Relaxed point defects in Th2CoNiTc2Si4 (Ibam)

Each is one defect in a periodic cell, named by the atoms that it adds and removes. Nearby atoms may have rearranged, and its site needn't be the most stable one. Unless it was free, the lattice is the bulk crystal's, which may come from another functional.

One Th vacancy (Co8Ni8Si32Tc16Th15), relaxed in r2SCAN:
79
Lattice="5.898 0 9.7988 0 0 19.5976 0 -11.6303 0" pbc="T T T"
Tc 0.015 -8.731 2.446
Ni 0.009 -5.809 2.442
Tc 0.014 -2.911 2.446
Si 1.46 -10.261 3.599
Si 1.492 -4.427 3.607
Th 1.481 -7.272 4.888
Th 1.472 -1.447 4.92
Si 1.458 -10.241 6.196
Si 1.492 -4.431 6.202
Co 0.001 -11.626 7.349
Ni 2.946 -11.628 7.345
Tc 0.005 -8.706 7.354
Tc 2.945 -8.741 7.354
Co 2.961 -5.813 7.359
Tc 2.954 -2.886 7.352
Si 4.451 -10.243 8.511
Si 1.493 -7.199 8.499
Si 4.418 -4.417 8.502
Si 1.455 -1.39 8.501
Th 1.472 -10.2 9.799
Th 4.428 -7.246 9.799
Th 1.477 -4.375 9.799
Th 4.431 -1.412 9.799
Si 4.451 -10.243 11.086
Si 1.492 -7.199 11.098
Si 4.418 -4.417 11.096
Si 1.455 -1.39 11.096
Co 0.001 -11.626 12.249
Tc 0.005 -8.706 12.244
Tc 2.945 -8.741 12.244
Co 2.96 -5.813 12.239
Tc 2.954 -2.886 12.246
Ni 2.947 -11.628 12.252
Co 5.877 -11.614 12.27
Si 1.458 -10.241 13.402
Si 4.426 -7.216 13.386
Si 1.492 -4.431 13.396
Si 4.444 -1.387 13.4
Th 4.421 -10.17 14.704
Th 1.481 -7.272 14.71
Th 4.425 -4.384 14.7
Th 1.472 -1.447 14.678
Si 1.46 -10.261 15.998
Si 4.391 -7.215 16.008
Si 1.492 -4.427 15.99
Si 4.43 -1.385 16.003
Ni 2.957 -11.623 17.14
Tc 2.932 -8.757 17.146
Tc 5.892 -2.921 17.147
Tc 0.015 -8.731 17.151
Ni 0.009 -5.809 17.156
Co 2.942 -5.809 17.157
Ni 5.887 -5.813 17.155
Tc 0.014 -2.911 17.152
Tc 2.929 -2.876 17.16
Si 4.428 -10.237 18.302
Si 1.491 -7.232 18.308
Si 4.397 -4.415 18.302
Si 1.447 -1.33 18.319
Th 4.421 -7.244 19.598
Th 1.473 -4.373 19.598
Th 4.406 -1.411 19.598
Si 4.428 -10.237 20.893
Si 1.491 -7.232 20.887
Si 4.397 -4.415 20.893
Si 1.447 -1.33 20.876
Tc 2.932 -8.757 22.049
Co 2.942 -5.809 22.038
Ni 5.887 -5.813 22.04
Tc 2.929 -2.876 22.035
Tc 5.892 -2.921 22.048
Ni 2.957 -11.623 22.055
Si 4.391 -7.215 23.187
Si 4.43 -1.385 23.192
Th 4.421 -10.17 24.491
Th 4.425 -4.384 24.495
Si 4.426 -7.216 25.81
Si 4.444 -1.387 25.795
Co 5.877 -11.614 26.925

One Tc vacancy (Co8Ni8Si32Tc15Th16, net moment 1.9 μB), relaxed in r2SCAN:
79
Lattice="5.898 0 9.7988 0 0 19.5976 0 -11.6303 0" pbc="T T T"
Ni 0 -5.774 2.45
Tc 0 -2.919 2.45
Co 0 -0.047 2.45
Si 1.394 -10.199 3.53
Si 1.493 -4.414 3.599
Th 1.485 -7.266 4.848
Th 1.48 -1.428 4.89
Si 1.45 -10.226 6.162
Si 1.497 -4.433 6.192
Co 0 -11.619 7.327
Ni 2.949 -11.625 7.349
Tc 2.949 -8.746 7.349
Ni 0.001 -5.827 7.327
Co 2.949 -5.819 7.349
Tc 2.949 -2.892 7.349
Tc 0.002 -8.706 7.354
Si 4.448 -10.226 8.536
Si 1.499 -7.206 8.502
Si 4.401 -4.433 8.507
Si 1.452 -1.386 8.486
Th 1.471 -10.202 9.786
Th 1.474 -4.384 9.796
Th 4.418 -1.428 9.808
Th 4.413 -7.266 9.85
Si 1.49 -7.212 11.094
Si 4.405 -4.414 11.099
Si 1.456 -1.383 11.101
Si 4.504 -10.199 11.169
Co 0 -11.621 12.248
Ni 2.957 -11.618 12.238
Tc 0 -8.704 12.248
Tc 2.964 -8.738 12.247
Ni 0 -5.823 12.248
Tc 0 -2.926 12.248
Tc 2.94 -2.892 12.247
Co 2.965 -5.833 12.258
Si 4.466 -7.242 13.343
Si 1.455 -10.232 13.401
Si 1.491 -4.435 13.394
Si 4.432 -1.405 13.407
Th 4.416 -10.181 14.641
Th 1.466 -7.247 14.712
Th 4.425 -4.395 14.677
Th 1.477 -1.432 14.7
Si 1.461 -10.242 15.996
Si 4.412 -7.225 15.968
Si 1.488 -4.432 16.007
Si 4.433 -1.387 15.991
Ni 2.949 -11.628 17.148
Tc 2.949 -8.742 17.148
Co 2.949 -5.825 17.148
Tc 2.949 -2.894 17.148
Tc 5.896 -2.927 17.14
Co 0 -11.619 17.17
Tc 0.002 -2.927 17.156
Si 4.437 -10.242 18.3
Si 1.486 -7.225 18.328
Si 4.41 -4.432 18.289
Si 1.465 -1.387 18.305
Th 4.432 -7.247 19.584
Th 1.473 -4.395 19.618
Th 4.421 -1.432 19.596
Th 1.482 -10.181 19.655
Si 4.443 -10.232 20.895
Si 4.407 -4.435 20.901
Si 1.466 -1.405 20.888
Si 1.432 -7.242 20.953
Tc 2.934 -8.738 22.049
Co 2.933 -5.833 22.037
Tc 2.958 -2.892 22.049
Ni 2.941 -11.618 22.058
Si 4.408 -7.212 23.202
Si 4.442 -1.383 23.195
Th 4.427 -10.202 24.51
Th 4.424 -4.384 24.499
Si 4.399 -7.206 25.794
Si 4.446 -1.386 25.81
Tc 5.896 -8.706 26.942
Ni 5.897 -5.827 26.968

One Co vacancy (Co7Ni8Si32Tc16Th16, net moment 0.9 μB), relaxed in r2SCAN:
79
Lattice="5.898 0 9.7988 0 0 19.5976 0 -11.6303 0" pbc="T T T"
Tc 0 -8.68 2.45
Ni 0 -5.815 2.45
Tc 0 -2.95 2.45
Si 1.438 -10.274 3.539
Si 1.499 -4.432 3.606
Th 1.481 -7.254 4.905
Th 1.471 -1.445 4.89
Si 1.455 -10.252 6.191
Si 1.492 -4.42 6.198
Tc 0.007 -8.714 7.339
Tc 2.949 -8.748 7.349
Ni 0 -5.815 7.347
Co 2.949 -5.814 7.349
Tc 2.949 -2.881 7.349
Ni 2.949 0 7.349
Co 0 0 7.355
Si 4.443 -10.252 8.507
Si 1.491 -7.208 8.498
Si 4.406 -4.42 8.5
Si 1.455 -1.391 8.504
Th 1.48 -10.192 9.81
Th 4.417 -7.254 9.793
Th 1.471 -4.375 9.793
Th 4.427 -1.445 9.808
Si 1.494 -7.205 11.096
Si 4.399 -4.432 11.092
Si 1.442 -1.395 11.094
Si 4.46 -10.274 11.159
Tc 0 -8.696 12.248
Tc 2.957 -8.75 12.242
Ni 0 -5.815 12.248
Co 2.945 -5.815 12.248
Tc 0 -2.934 12.248
Co 0 0 12.248
Ni 2.896 0 12.248
Tc 2.957 -2.881 12.255
Si 4.46 -1.356 13.338
Si 1.442 -10.235 13.403
Si 4.399 -7.199 13.405
Si 1.494 -4.425 13.401
Th 4.427 -10.185 14.689
Th 1.471 -7.255 14.704
Th 4.417 -4.376 14.704
Th 1.48 -1.438 14.687
Si 1.455 -10.239 15.993
Si 4.406 -7.211 15.997
Si 1.491 -4.423 15.999
Si 4.443 -1.379 15.99
Tc 2.949 -8.749 17.148
Ni 0 -5.815 17.15
Co 2.949 -5.816 17.148
Tc 2.949 -2.883 17.148
Tc 5.891 -2.916 17.138
Co 0 0 17.142
Ni 2.949 0 17.148
Tc 0.007 -2.916 17.158
Si 4.443 -10.239 18.303
Si 1.492 -7.211 18.299
Si 4.407 -4.423 18.297
Si 1.455 -1.379 18.306
Th 1.471 -10.185 19.607
Th 4.427 -7.255 19.591
Th 1.481 -4.376 19.592
Th 4.418 -1.438 19.609
Si 4.456 -10.235 20.893
Si 1.499 -7.199 20.891
Si 4.404 -4.425 20.895
Si 1.438 -1.356 20.958
Co 2.953 -5.815 22.047
Tc 2.941 -2.881 22.041
Ni 3.002 0 22.047
Tc 2.941 -8.75 22.053
Si 4.404 -7.205 23.2
Si 4.456 -1.395 23.201
Th 4.418 -10.192 24.486
Th 4.427 -4.375 24.503
Si 4.407 -7.208 25.798
Si 4.443 -1.391 25.792
Tc 5.891 -8.714 26.956

One Ni vacancy (Co8Ni7Si32Tc16Th16, net moment 1 μB), relaxed in r2SCAN:
79
Lattice="5.898 0 9.7988 0 0 19.5976 0 -11.6303 0" pbc="T T T"
Tc 0.002 -2.915 2.446
Tc 0.002 -8.715 2.454
Si 1.479 -10.304 3.488
Si 1.479 -4.436 3.605
Th 1.468 -7.253 4.901
Th 1.487 -1.435 4.874
Si 1.457 -10.256 6.191
Si 1.49 -4.421 6.194
Tc 2.942 -8.751 7.332
Tc 0 -8.715 7.349
Ni 0 -5.815 7.349
Co 2.949 -5.815 7.343
Tc 0 -2.919 7.349
Tc 2.956 -2.88 7.332
Co 0 -0.004 7.349
Ni 2.949 0 7.352
Si 4.437 -10.239 8.501
Si 1.495 -7.209 8.494
Si 4.403 -4.421 8.494
Si 1.461 -1.392 8.501
Th 1.464 -10.193 9.807
Th 4.425 -7.254 9.79
Th 1.473 -4.376 9.79
Th 4.434 -1.437 9.807
Si 4.423 -10.23 11.084
Si 1.492 -7.206 11.094
Si 4.406 -4.424 11.094
Si 1.475 -1.401 11.084
Tc 2.949 -8.73 12.248
Ni 0.01 -5.815 12.248
Co 2.949 -5.815 12.248
Ni 5.888 -5.815 12.248
Tc 2.949 -2.9 12.248
Co 0.091 0 12.248
Ni 2.949 0 12.248
Co 5.807 0 12.248
Si 1.475 -10.23 13.413
Si 4.406 -7.206 13.403
Si 1.492 -4.424 13.403
Si 4.423 -1.401 13.413
Th 4.434 -10.193 14.69
Th 1.473 -7.254 14.707
Th 4.425 -4.376 14.707
Th 1.464 -1.437 14.69
Si 1.461 -10.239 15.996
Si 4.403 -7.209 16.003
Si 1.495 -4.421 16.003
Si 4.437 -1.392 15.996
Co 0 -11.627 17.148
Tc 0 -8.711 17.148
Ni 0 -5.815 17.148
Tc 0 -2.915 17.148
Ni 2.949 0 17.145
Tc 2.956 -8.751 17.165
Co 2.949 -5.815 17.154
Tc 2.942 -2.88 17.165
Si 4.441 -10.256 18.306
Si 1.49 -7.21 18.303
Si 4.408 -4.421 18.303
Si 1.457 -1.374 18.306
Th 1.487 -10.195 19.623
Th 4.43 -7.253 19.596
Th 1.468 -4.378 19.596
Th 4.411 -1.435 19.623
Si 1.479 -7.194 20.892
Si 4.419 -4.436 20.892
Si 4.419 -10.304 21.009
Si 1.479 -1.326 21.009
Tc 2.949 -8.706 22.047
Tc 5.896 -8.715 22.043
Co 2.949 -5.815 22.047
Tc 2.949 -2.925 22.047
Tc 5.896 -2.915 22.051
Si 4.419 -1.326 23.085
Si 4.419 -7.194 23.203
Th 4.411 -10.195 24.471
Th 4.43 -4.378 24.499
Si 4.408 -7.21 25.792
Si 4.441 -1.374 25.788

One Si vacancy (Co8Ni8Si31Tc16Th16, net moment 0.9 μB), relaxed in r2SCAN:
79
Lattice="5.898 0 9.7988 0 0 19.5976 0 -11.6303 0" pbc="T T T"
Ni 0.017 -5.841 2.439
Tc 0.232 -8.761 2.517
Tc 0.01 -2.939 2.455
Si 1.489 -4.441 3.613
Th 1.476 -1.335 4.836
Th 1.474 -7.248 4.968
Si 1.49 -4.401 6.192
Si 1.46 -10.216 6.265
Tc 0.001 -2.906 7.345
Tc 2.95 -2.874 7.34
Ni 2.969 -11.627 7.363
Tc 2.962 -8.726 7.386
Ni 0.002 -5.801 7.358
Co 2.943 -5.801 7.354
Si 4.457 -10.238 8.51
Si 1.492 -7.193 8.522
Si 4.401 -4.42 8.503
Si 1.462 -1.383 8.503
Th 1.475 -10.191 9.805
Th 4.43 -7.268 9.823
Th 1.474 -4.378 9.81
Th 4.437 -1.425 9.825
Si 4.476 -10.203 11.12
Si 1.491 -7.213 11.119
Si 4.416 -4.434 11.103
Si 1.46 -1.385 11.098
Co 0.007 -11.617 12.233
Ni 2.952 -11.618 12.235
Co 5.883 -11.625 12.21
Tc -0.001 -2.929 12.244
Tc 2.952 -2.894 12.248
Tc 2.971 -8.742 12.262
Co 2.975 -5.839 12.263
Si 1.455 -10.236 13.395
Si 4.466 -7.242 13.4
Si 1.49 -4.44 13.385
Si 4.452 -1.377 13.386
Th 4.439 -10.19 14.676
Th 1.474 -7.253 14.698
Th 4.432 -4.383 14.686
Th 1.476 -1.434 14.682
Si 1.457 -10.246 15.984
Si 4.412 -7.199 15.996
Si 1.49 -4.423 15.99
Si 4.446 -1.383 15.979
Tc 2.955 -8.747 17.128
Co 2.953 -5.813 17.135
Tc 2.955 -2.889 17.132
Ni 2.954 -0.003 17.138
Co 5.884 -11.625 17.164
Tc 5.886 -8.689 17.18
Si 4.429 -10.237 18.31
Si 1.491 -7.205 18.274
Si 4.411 -4.423 18.3
Si 1.46 -1.395 18.284
Th 1.478 -10.204 19.557
Th 4.416 -7.276 19.623
Th 1.473 -4.357 19.572
Th 4.424 -1.43 19.616
Si 1.489 -7.167 20.789
Si 4.394 -10.22 20.934
Si 4.396 -4.436 20.898
Si 1.464 -1.379 20.913
Co 2.927 -5.848 22.035
Ni 2.97 -0.023 22.013
Tc 2.692 -8.81 22.128
Tc 5.867 -8.709 22.056
Ni 5.867 -5.84 22.059
Tc 2.942 -2.91 22.055
Si 4.34 -7.252 23.198
Si 4.436 -1.377 23.176
Th 4.411 -10.199 24.477
Th 4.413 -4.387 24.481
Si 4.399 -7.199 25.797
Si 4.439 -1.385 25.776
Tc 5.893 -8.709 26.926
Ni 5.892 -5.812 26.934
Tc 5.891 -2.922 26.935
Co 5.895 -0.003 26.938
